Relaxed point defects in Zn3TeS2 (Cc)

Each is one defect in a periodic cell, named by the atoms that it adds and removes. Nearby atoms may have rearranged, and its site needn't be the most stable one. Unless it was free, the lattice is the bulk crystal's, which may come from another functional.

Mn in place of one Zn atom (MnS16Te8Zn23, charge -1, atomic moments summing to 3.8 μB), loosely relaxed in r2SCAN:
48
Lattice="-5.7241 5.9734 6.4965 -5.7241 -5.9734 6.4965 8.0595 5.9734 6.4905" pbc="T T T"
Zn -0.891 2.818 3.245
Zn -1.151 -0.999 3.253
S -2.122 0.989 4.129
S 1.319 3.065 4.125
Zn -2.302 0.975 6.494
Zn -5.468 3.171 6.532
Zn 1.407 3.171 6.494
Zn -5.486 -1.207 6.722
Zn 4.833 4.754 6.717
Zn -2.058 4.827 6.756
S -3.257 -0.996 7.378
Te 0.165 1.036 7.359
S -3.264 2.92 7.391
S 3.599 2.89 7.352
S 0.192 4.986 7.376
Zn -3.415 -0.969 9.743
Zn 3.749 2.81 9.718
Zn 0.028 5.001 9.746
Zn -3.174 2.823 9.759
Zn 0.296 8.79 9.757
Zn 0.284 1.202 9.948
Zn -3.174 7.176 9.918
Zn -6.635 1.197 9.951
Zn 3.701 7.17 9.964
S 2.52 0.998 10.525
Te -7.835 -1.031 10.641
Te -0.944 -1.025 10.614
S -4.398 0.997 10.625
S -7.86 3.052 10.643
S -0.962 3.062 10.625
Te -4.399 4.95 10.618
Te 2.501 4.93 10.609
S -0.947 6.972 10.614
S 2.489 9.043 10.634
Mn 2.229 0.936 12.932
Zn -4.548 0.973 12.998
Zn -7.754 3.116 13.038
Zn -0.863 3.159 13.012
Zn -1.117 6.936 12.986
Zn -4.327 4.779 13.206
Te -9.038 1.041 13.854
Te -2.102 1.027 13.872
S -5.525 2.908 13.889
S 1.31 2.943 13.878
S -2.096 4.978 13.857
Te 1.347 7.004 13.859
S 1.312 10.896 13.893
Zn -2.234 5 16.222

Mn in place of one Zn atom (MnS16Te8Zn23, charge -3, atomic moments summing to 2.5 μB), relaxed in r2SCAN:
48
Lattice="-5.7241 5.9734 6.4965 -5.7241 -5.9734 6.4965 8.0595 5.9734 6.4905" pbc="T T T"
Zn -1.221 -1.001 3.257
Zn -0.838 2.697 3.361
S -2.179 0.946 4.189
S 1.354 3.051 4.183
Zn -5.684 -5.149 6.516
Zn -2.091 -2.738 6.544
Zn -2.387 0.878 6.545
Zn 1.393 3.146 6.537
Zn -5.498 3.151 6.494
Zn -2.019 4.727 6.658
Zn 4.736 4.891 6.745
Mn -5.846 -1.372 6.767
S 0.194 5.002 7.317
S -3.471 -1.013 7.357
Te 0.124 1.008 7.373
S -3.277 2.893 7.372
S 3.56 2.967 7.389
S -6.615 -3.369 7.584
Zn -3.468 -0.959 9.693
Zn -3.146 2.812 9.736
Zn 0.077 5.019 9.682
Zn 0.294 8.781 9.743
Zn 3.67 2.865 9.769
Zn 3.677 7.142 9.814
Zn -6.644 1.214 9.95
Zn 0.224 1.227 9.983
Zn -3.179 7.148 9.958
Te -7.83 -1.069 10.567
Te -0.985 -1.031 10.616
S -4.408 1.011 10.626
S 2.472 1.001 10.631
S -0.969 3.119 10.581
Te -4.443 4.929 10.616
S -0.955 6.975 10.623
S 2.484 9.04 10.603
S -7.913 3.04 10.664
Te 2.481 4.991 10.67
Zn -0.162 3.977 12.804
Zn -4.453 1.002 13.031
Zn -1.132 7.033 13.029
Zn -4.331 4.772 13.219
Te -1.971 1.267 13.733
Te -8.915 0.978 13.858
S -5.575 2.912 13.875
S -2.127 5.044 13.869
Te 1.343 7.02 13.864
S 1.276 10.882 13.887
Zn -2.271 5.019 16.211

Mn in place of one Zn atom (MnS16Te8Zn23, charge -2, atomic moments summing to 3.2 μB), loosely relaxed in r2SCAN:
48
Lattice="-5.7241 5.9734 6.4965 -5.7241 -5.9734 6.4965 8.0595 5.9734 6.4905" pbc="T T T"
Zn -0.898 2.764 3.188
Zn -1.238 -1.016 3.363
S 1.306 3.026 4.117
S -2.155 0.996 4.179
Zn -5.04 4.114 6.28
Zn -2.333 0.961 6.53
Zn 1.399 3.099 6.484
Zn 4.735 4.71 6.738
Zn -1.964 4.802 6.719
Zn -5.593 -1.183 6.774
S -3.299 -1.015 7.389
Te 0.161 0.974 7.367
S 3.564 2.817 7.364
S -3.204 2.942 7.399
S 0.25 4.96 7.37
S 6.844 4.887 7.563
Zn -3.428 -0.99 9.749
Zn -3.171 2.825 9.749
Zn 3.725 2.752 9.739
Zn 0.052 4.982 9.748
Zn -6.634 1.187 9.844
Zn 0.31 8.771 9.75
Zn -3.148 7.141 9.943
Zn 0.284 1.163 9.96
Zn 3.683 7.16 9.964
Te -0.968 -1.061 10.632
Te -7.802 -1.049 10.587
S 2.504 0.946 10.559
S -4.398 0.991 10.609
S -0.952 3.039 10.619
Te -4.427 4.936 10.61
Te 2.513 4.898 10.627
S -0.92 6.948 10.623
S 2.491 9.044 10.572
S -7.888 2.988 10.685
Mn 2.304 0.608 12.964
Zn -4.557 0.98 12.969
Zn -0.8 3.097 13.007
Zn -0.981 6.922 13.026
Zn -7.777 3.108 13.061
Zn -4.287 4.743 13.184
S 1.375 2.803 13.828
S -2.042 4.951 13.806
Te 1.472 7.132 13.776
Te -8.982 0.99 13.88
Te -2.121 1.019 13.86
S -5.538 2.899 13.88
Zn -2.227 4.986 16.164

Mn in place of one Zn atom (MnS16Te8Zn23, atomic moments summing to 4.5 μB), loosely relaxed in r2SCAN:
48
Lattice="-5.7241 5.9734 6.4965 -5.7241 -5.9734 6.4965 8.0595 5.9734 6.4905" pbc="T T T"
Mn -0.833 2.737 3.214
Zn -1.146 -0.985 3.259
S -2.173 0.946 4.154
S 1.385 3.08 4.162
Zn -2.303 0.965 6.514
Zn -5.481 3.165 6.506
Zn 1.424 3.169 6.531
Zn -5.497 -1.18 6.701
Zn -2.049 4.773 6.704
Zn 4.846 4.771 6.707
S -3.272 -1 7.383
Te 0.176 1.037 7.359
S -3.283 2.912 7.379
S 3.623 2.907 7.382
S 0.178 4.984 7.371
S 7.073 4.98 7.373
Zn -3.403 -0.948 9.748
Zn -3.187 2.816 9.749
Zn 0.021 5.007 9.741
Zn 0.275 8.799 9.745
Zn 3.719 2.822 9.756
Zn -6.638 1.208 9.95
Zn 0.255 1.204 9.941
Zn 3.674 7.175 9.949
Zn -3.165 7.17 9.956
Te -7.856 -1.008 10.62
Te -0.944 -1.019 10.62
S -4.407 1.001 10.626
S 2.49 0.998 10.598
S -7.865 3.063 10.64
S -0.979 3.069 10.6
Te -4.403 4.949 10.62
Te 2.481 4.944 10.611
S -0.941 6.975 10.618
S 2.471 9.049 10.622
Zn -4.564 0.973 12.995
Zn 2.335 0.955 12.958
Zn -7.762 3.156 13.014
Zn -0.888 3.166 12.962
Zn -1.122 6.943 12.983
Zn -4.333 4.782 13.206
S 1.327 2.907 13.78
Te -8.988 1.029 13.865
Te -2.09 1.036 13.857
S -5.556 2.912 13.871
S -2.101 4.981 13.859
Te 1.345 7.012 13.855
Zn -2.254 5.007 16.228

Mn in place of one Zn atom (MnS16Te8Zn23, charge +2, atomic moments summing to 4.5 μB), loosely relaxed in r2SCAN:
48
Lattice="-5.7241 5.9734 6.4965 -5.7241 -5.9734 6.4965 8.0595 5.9734 6.4905" pbc="T T T"
Zn -1.157 -0.969 3.28
Zn -0.881 2.821 3.272
S -2.109 1.006 4.135
S 1.314 3.063 4.126
Zn -2.304 0.965 6.507
Zn -5.472 3.144 6.515
Zn 1.407 3.156 6.506
Zn -5.489 -1.193 6.746
Zn -2.041 4.752 6.723
Zn 4.826 4.762 6.736
S -3.258 -1.009 7.37
Te 0.181 1.007 7.357
S -3.275 2.911 7.379
S 3.605 2.91 7.36
S 0.178 4.968 7.369
Zn -3.425 -0.969 9.747
Zn 3.741 2.846 9.724
Zn 0.007 5.005 9.746
Zn 0.277 8.792 9.749
Zn -3.172 2.819 9.758
Zn -6.61 1.213 9.99
Zn 0.264 1.211 9.978
Zn -3.195 7.18 9.99
Zn 3.726 7.187 9.993
S 2.527 0.995 10.533
Te -7.831 -1.01 10.599
Te -0.946 -1.006 10.608
S -4.387 0.998 10.624
S -7.857 3.058 10.623
S -0.968 3.059 10.625
Te -4.398 4.962 10.604
Te 2.491 4.974 10.597
S -0.961 6.976 10.601
S 2.477 9.028 10.62
Mn 2.276 0.954 12.914
Zn -4.584 0.963 12.997
Zn -7.741 3.157 13
Zn -0.883 3.152 13.005
Zn -1.135 6.945 12.979
Zn -4.327 4.765 13.224
S -2.097 4.974 13.848
Te 1.339 6.983 13.849
Te -8.949 1.01 13.856
Te -2.107 1.007 13.86
S -5.552 2.91 13.87
S 1.319 2.941 13.882
S 1.33 10.907 13.889
Zn -2.236 4.963 16.211

Cr in place of one Zn atom (CrS16Te8Zn23, charge +4, atomic moments summing to 1.9 μB), loosely relaxed in r2SCAN:
48
Lattice="-5.7241 5.9734 6.4965 -5.7241 -5.9734 6.4965 8.0595 5.9734 6.4905" pbc="T T T"
Zn -1.165 -0.951 3.244
Zn -0.896 2.843 3.323
S -2.132 1.008 4.12
S 1.306 3.059 4.137
Zn -2.29 1.021 6.47
Zn 1.437 3.133 6.536
Zn -5.434 3.199 6.475
Cr -5.44 -1.247 6.7
Zn -1.994 4.729 6.747
Zn 4.856 4.756 6.718
Te 0.177 0.948 7.331
S -3.287 -1 7.357
S -3.281 2.919 7.389
S 3.65 2.888 7.39
S 0.228 4.958 7.373
Zn -0.038 5.012 9.709
Zn 0.27 8.805 9.745
Zn -3.464 -0.946 9.812
Zn -3.178 2.826 9.769
Zn 3.767 2.763 9.757
Zn -6.604 1.186 9.984
Zn 0.261 1.212 10.016
Zn -3.16 7.222 10.004
Zn 3.729 7.262 9.96
Te -7.866 -0.993 10.635
Te -0.97 -1 10.568
S -4.399 1.027 10.624
S 2.481 1.003 10.608
S -7.838 3.051 10.596
S -0.968 3.074 10.596
Te -4.402 5.021 10.582
Te 2.5 4.963 10.62
S -0.943 6.979 10.599
S 2.456 9.052 10.614
Zn -1.175 6.917 12.947
Zn 2.331 0.929 12.972
Zn -4.569 0.962 12.983
Zn -7.741 3.099 12.964
Zn -0.919 3.138 12.954
Zn -4.292 4.723 13.258
S -5.561 2.906 13.848
Te 1.37 6.93 13.818
Te -8.989 0.962 13.854
Te -2.089 0.997 13.87
S 1.342 2.959 13.854
S -2.082 4.958 13.859
S 1.351 10.929 13.857
Zn -2.267 5.007 16.247

Cr in place of one Zn atom (CrS16Te8Zn23, charge +2, atomic moments summing to 1.9 μB), loosely relaxed in r2SCAN:
48
Lattice="-5.7241 5.9734 6.4965 -5.7241 -5.9734 6.4965 8.0595 5.9734 6.4905" pbc="T T T"
Zn -1.118 -0.983 3.222
Zn -0.887 2.841 3.323
S -2.11 0.982 4.098
S 1.31 3.067 4.141
Zn -2.247 1.042 6.447
Zn -5.703 -5.043 6.474
Zn -5.436 3.203 6.487
Zn 1.424 3.151 6.518
Cr -5.414 -1.244 6.683
Zn -2.029 4.785 6.735
Zn 4.845 4.76 6.7
S -3.26 -0.984 7.344
Te 0.182 1.032 7.371
S -3.273 2.911 7.378
S 3.648 2.89 7.406
S 0.208 4.973 7.4
Zn -0.064 5 9.739
Zn 0.255 8.795 9.74
Zn -3.432 -0.968 9.802
Zn 3.746 2.744 9.767
Zn -3.181 2.825 9.753
Zn 3.747 7.269 9.947
Zn -6.6 1.155 9.99
Zn 0.241 1.197 9.952
Zn -3.203 7.173 9.964
Te -7.859 -1.023 10.636
Te -0.967 -1.028 10.61
S -4.388 1 10.629
S 2.47 0.989 10.62
S -7.839 3.042 10.566
S -0.974 3.059 10.637
Te -4.399 4.945 10.619
Te 2.502 4.967 10.611
S -0.96 6.972 10.619
S 2.454 9.043 10.627
Zn -7.715 3.092 12.934
Zn -4.571 0.973 13
Zn -0.935 3.167 12.984
Zn -1.188 6.91 12.956
Zn -4.341 4.779 13.201
S 1.348 2.974 13.846
Te 1.38 6.921 13.814
S 1.348 10.941 13.848
Te -8.983 1.037 13.871
Te -2.088 1.009 13.884
S -5.554 2.909 13.867
S -2.106 4.973 13.888
Zn -2.265 5.003 16.253

Cr in place of one Zn atom (CrS16Te8Zn23, atomic moments summing to 3.3 μB), loosely relaxed in r2SCAN:
48
Lattice="-5.7241 5.9734 6.4965 -5.7241 -5.9734 6.4965 8.0595 5.9734 6.4905" pbc="T T T"
Cr -0.708 2.773 3.127
Zn -1.155 -0.987 3.263
S -2.107 0.97 4.126
S 1.386 3.083 4.242
Zn -2.289 0.949 6.484
Zn -5.486 3.174 6.499
Zn 1.436 3.179 6.604
Zn -5.516 -1.189 6.7
Zn -2.057 4.769 6.684
Zn 4.839 4.766 6.714
S -3.29 -1.001 7.4
Te 0.179 1.031 7.368
S -3.285 2.901 7.351
S 3.63 2.902 7.417
S 0.159 4.994 7.382
S 7.065 4.98 7.375
Zn -3.187 2.819 9.72
Zn 0.015 5.019 9.749
Zn -3.421 -0.95 9.773
Zn 3.723 2.82 9.788
Zn 0.283 8.797 9.75
Zn -6.64 1.218 9.948
Zn 0.263 1.189 9.949
Zn 3.737 7.177 9.946
Zn -3.19 7.167 9.964
Te -7.8 -1.034 10.588
Te -0.95 -1.027 10.627
S -4.406 1.015 10.624
S 2.503 0.979 10.606
S -0.984 3.063 10.576
Te -4.404 4.938 10.615
Te 2.483 4.958 10.61
S -0.956 6.982 10.62
S 2.489 9.035 10.618
S -7.863 3.06 10.657
Zn -0.952 3.163 12.925
Zn -4.576 0.975 12.994
Zn 2.306 0.964 12.969
Zn -7.772 3.164 13.028
Zn -1.127 6.946 12.985
Zn -4.342 4.78 13.203
S 1.248 2.917 13.754
Te 1.346 7.022 13.846
Te -9.005 1.031 13.863
Te -2.106 1.026 13.85
S -5.565 2.912 13.877
S -2.113 4.986 13.855
Zn -2.222 4.986 16.227

Cr in place of one Zn atom (CrS16Te8Zn23, charge -2, atomic moments summing to 3.3 μB), loosely relaxed in r2SCAN:
48
Lattice="-5.7241 5.9734 6.4965 -5.7241 -5.9734 6.4965 8.0595 5.9734 6.4905" pbc="T T T"
Zn -1.173 -1.006 3.246
Zn -0.816 2.668 3.41
S -2.168 0.913 4.201
S 1.374 3.031 4.209
Zn -5.677 -5.136 6.542
Zn -2.072 -2.808 6.546
Zn -2.382 0.872 6.545
Zn -5.512 3.135 6.485
Zn 1.434 3.145 6.566
Cr -5.831 -1.414 6.734
Zn -2.001 4.727 6.658
Zn 4.741 4.897 6.744
S -3.292 2.896 7.33
S 0.215 4.995 7.315
S -3.391 -1.06 7.369
Te 0.137 1.016 7.359
S 3.611 2.95 7.404
S -6.628 -3.427 7.653
Zn -3.45 -0.995 9.707
Zn -3.186 2.786 9.693
Zn 0.036 4.99 9.677
Zn 0.271 8.802 9.748
Zn 3.683 2.859 9.785
Zn 3.714 7.179 9.811
Zn -6.645 1.192 9.95
Zn 0.244 1.215 9.955
Zn -3.166 7.141 9.955
S -1.011 3.078 10.509
Te 2.484 5.007 10.544
Te -7.83 -1.083 10.578
Te -0.975 -1.023 10.622
S -4.406 0.981 10.605
Te -4.418 4.919 10.607
S -0.941 6.971 10.622
S 2.476 9.044 10.598
S 2.481 1 10.653
S -7.882 3.042 10.668
Zn -0.223 3.926 12.759
Zn -4.438 0.984 13.005
Zn -1.111 6.985 13.027
Zn -4.341 4.774 13.216
Te -1.978 1.262 13.736
Te -8.914 0.955 13.866
S -5.565 2.897 13.867
S -2.152 5.045 13.88
Te 1.337 7.055 13.874
S 1.29 10.873 13.871
Zn -2.271 5.022 16.212

Cr in place of one Zn atom (CrS16Te8Zn23, charge -1, atomic moments summing to 3.8 μB), loosely relaxed in r2SCAN:
48
Lattice="-5.7241 5.9734 6.4965 -5.7241 -5.9734 6.4965 8.0595 5.9734 6.4905" pbc="T T T"
Cr -0.767 2.669 3.17
Zn -1.171 -0.942 3.276
S -2.194 0.941 4.18
S 1.418 3.085 4.205
Zn -2.318 0.949 6.503
Zn -5.489 3.17 6.5
Zn 1.448 3.181 6.528
Zn -5.509 -1.201 6.696
Zn -2.067 4.782 6.664
Zn 4.854 4.779 6.71
S -3.286 -1.006 7.406
Te 0.179 1.045 7.354
S -3.293 2.913 7.371
S 3.646 2.907 7.403
S 0.167 4.985 7.368
S 7.078 4.99 7.378
Zn -3.217 2.818 9.734
Zn 0.014 4.995 9.731
Zn 0.28 8.8 9.748
Zn -3.421 -0.97 9.776
Zn 3.736 2.825 9.778
Zn 0.271 1.218 9.933
Zn -6.673 1.168 9.979
Zn -3.169 7.201 9.977
Zn 3.694 7.173 9.952
Te -7.827 -1.06 10.596
Te -0.93 -1.004 10.62
S -4.418 1.003 10.627
S 2.497 1 10.597
S -7.853 3.064 10.649
S -1.006 3.064 10.578
Te 2.471 4.948 10.592
Te -4.407 4.958 10.61
S -0.927 6.968 10.619
S 2.474 9.051 10.613
Zn -0.878 3.167 12.946
Zn -4.568 0.97 12.994
Zn 2.314 0.997 12.976
Zn -7.779 3.155 13.018
Zn -1.111 6.938 12.988
Zn -4.333 4.785 13.197
S 1.298 2.923 13.738
Te -8.996 1.028 13.88
Te -2.097 1.04 13.851
S -5.56 2.914 13.87
S -2.103 4.981 13.857
Te 1.354 7.012 13.861
Zn -2.21 5.016 16.244

Cr in place of one Zn atom (CrS16Te8Zn23, charge +1, atomic moments summing to 2.6 μB), loosely relaxed in r2SCAN:
48
Lattice="-5.7241 5.9734 6.4965 -5.7241 -5.9734 6.4965 8.0595 5.9734 6.4905" pbc="T T T"
Zn -1.132 -0.975 3.238
Zn -0.894 2.82 3.26
S -2.112 0.996 4.104
S 1.309 3.076 4.118
Zn -2.218 1.08 6.456
Zn -5.452 3.179 6.494
Zn 1.426 3.17 6.503
Zn -2.016 4.806 6.711
Zn 4.847 4.765 6.696
Cr -5.414 -1.326 6.817
S -3.212 -0.885 7.342
Te 0.211 1.046 7.361
S 3.646 2.893 7.39
S -3.263 2.951 7.372
S 0.204 4.979 7.411
Zn -3.181 2.826 9.746
Zn 0.272 8.794 9.743
Zn -3.424 -0.949 9.768
Zn 3.719 2.775 9.758
Zn -0.015 4.997 9.775
Zn 0.255 1.198 9.943
Zn -3.195 7.178 9.946
Zn -6.62 1.18 9.959
Zn 3.716 7.197 9.972
Te -7.841 -1.027 10.616
Te -0.963 -1.026 10.604
S -4.402 1.01 10.627
S 2.484 0.976 10.61
S -0.981 3.047 10.628
S -7.857 3.055 10.587
Te -4.402 4.952 10.617
S -0.96 6.978 10.62
S 2.476 9.045 10.617
Te 2.5 4.947 10.685
Zn 2.343 0.909 12.957
Zn -4.583 0.978 13.001
Zn -0.964 3.111 12.986
Zn -7.753 3.162 12.963
Zn -1.129 6.911 12.972
Zn -4.333 4.78 13.202
S 1.26 2.833 13.835
Te 1.405 6.946 13.813
Te -2.132 0.976 13.897
Te -8.986 1.056 13.851
S -5.571 2.92 13.867
S -2.097 4.965 13.866
S 1.348 10.927 13.857
Zn -2.245 4.999 16.229
